Relaxed crystal structures

MnThV2O8 (I-4m2), relaxed in r2SCAN+U:
{"group": "I-4m2", "cell": {"a": 7.124, "c": 6.427}, "sites": [["Mn", "2a", 0, 0, 0], ["V", "2b", 0, 0, 0.5], ["Th", "2c", 0, 0.5, 0.25], ["V", "2d", 0, 0.5, 0.75], ["O", "8i", 0.1841, 0, 0.6685], ["O", "8i", 0.314, 0, 0.0795]]}

MnZrV2O8 (I-4m2), relaxed in r2SCAN+U:
{"group": "I-4m2", "cell": {"a": 6.835, "c": 6.157}, "sites": [["Mn", "2a", 0, 0, 0], ["V", "2b", 0, 0, 0.5], ["Zr", "2c", 0, 0.5, 0.25], ["V", "2d", 0, 0.5, 0.75], ["O", "8i", 0.1982, 0, 0.6672], ["O", "8i", 0.3127, 0, 0.065]]}

MnHfV2O8 (I-4m2), relaxed in r2SCAN+U:
{"group": "I-4m2", "cell": {"a": 6.811, "c": 6.141}, "sites": [["Mn", "2a", 0, 0, 0], ["V", "2b", 0, 0, 0.5], ["Hf", "2c", 0, 0.5, 0.25], ["V", "2d", 0, 0.5, 0.75], ["O", "8i", 0.1995, 0, 0.6668], ["O", "8i", 0.3126, 0, 0.0638]]}

MnZrV2O8 (I-4), relaxed in r2SCAN+U:
{"group": "I-4", "cell": {"a": 4.877, "c": 10.756}, "sites": [["V", "2a", 0, 0, 0], ["Mn", "2b", 0, 0, 0.5], ["V", "2c", 0, 0.5, 0.25], ["Zr", "2d", 0, 0.5, 0.75], ["O", "8g", 0.258, 0.1553, 0.0852], ["O", "8g", 0.7386, 0.3335, 0.1719]]}

K2MnV2O7 (R-3m), relaxed in r2SCAN+U:
{"group": "R-3m", "cell": {"a": 5.789, "c": 21.771}, "sites": [["K", "6c", 0, 0, 0.2683], ["Mn", "3a", 0, 0, 0], ["V", "6c", 0, 0, 0.4179], ["O", "3b", 0, 0, 0.5], ["O", "18h", 0.1575, 0.8425, 0.6094]]}

K2MnV2O7 (C2/m), relaxed in r2SCAN+U:
{"group": "C2/m", "cell": {"a": 9.824, "b": 5.797, "c": 6.977, "beta": 107.94}, "sites": [["K", "4i", 0.2927, 0, 0.7402], ["Mn", "2a", 0, 0, 0], ["V", "4i", 0.3752, 0, 0.2517], ["O", "2d", 0, 0.5, 0.5], ["O", "4i", 0.2059, 0, 0.2646], ["O", "8j", 0.0932, 0.2623, 0.8668]]}

Rb2MnV2O7 (C2/m), relaxed in r2SCAN+U:
{"group": "C2/m", "cell": {"a": 9.987, "b": 5.907, "c": 7.182, "beta": 110.49}, "sites": [["Rb", "4i", 0.2791, 0, 0.72], ["Mn", "2a", 0, 0, 0], ["V", "4i", 0.3817, 0, 0.2461], ["O", "2d", 0, 0.5, 0.5], ["O", "4i", 0.2114, 0, 0.2447], ["O", "8j", 0.0835, 0.2654, 0.8624]]}

MnZrV2O8 (C2/m), relaxed in r2SCAN+U:
{"group": "C2/m", "cell": {"a": 8.509, "b": 5.745, "c": 6.611, "beta": 91.7}, "sites": [["Mn", "2a", 0, 0, 0], ["Zr", "2c", 0, 0, 0.5], ["V", "4i", 0.3574, 0, 0.2517], ["O", "4i", 0.2448, 0, 0.0461], ["O", "4i", 0.2403, 0, 0.4546], ["O", "8j", 0.4718, 0.2569, 0.2616]]}

MnZrV2O8 (P2), relaxed in r2SCAN+U:
{"group": "P2", "cell": {"a": 4.754, "b": 5.365, "c": 4.948, "beta": 95.99}, "sites": [["Mn", "1c", 0.5, 0.69, 0], ["Zr", "1d", 0.5, 0.2343, 0.5], ["V", "1a", 0, 0.1601, 0], ["V", "1b", 0, 0.7805, 0.5], ["O", "2e", 0.2317, 0.8943, 0.2375], ["O", "2e", 0.22, 0.0702, 0.7276], ["O", "2e", 0.2492, 0.365, 0.1535], ["O", "2e", 0.252, 0.5786, 0.6434]]}
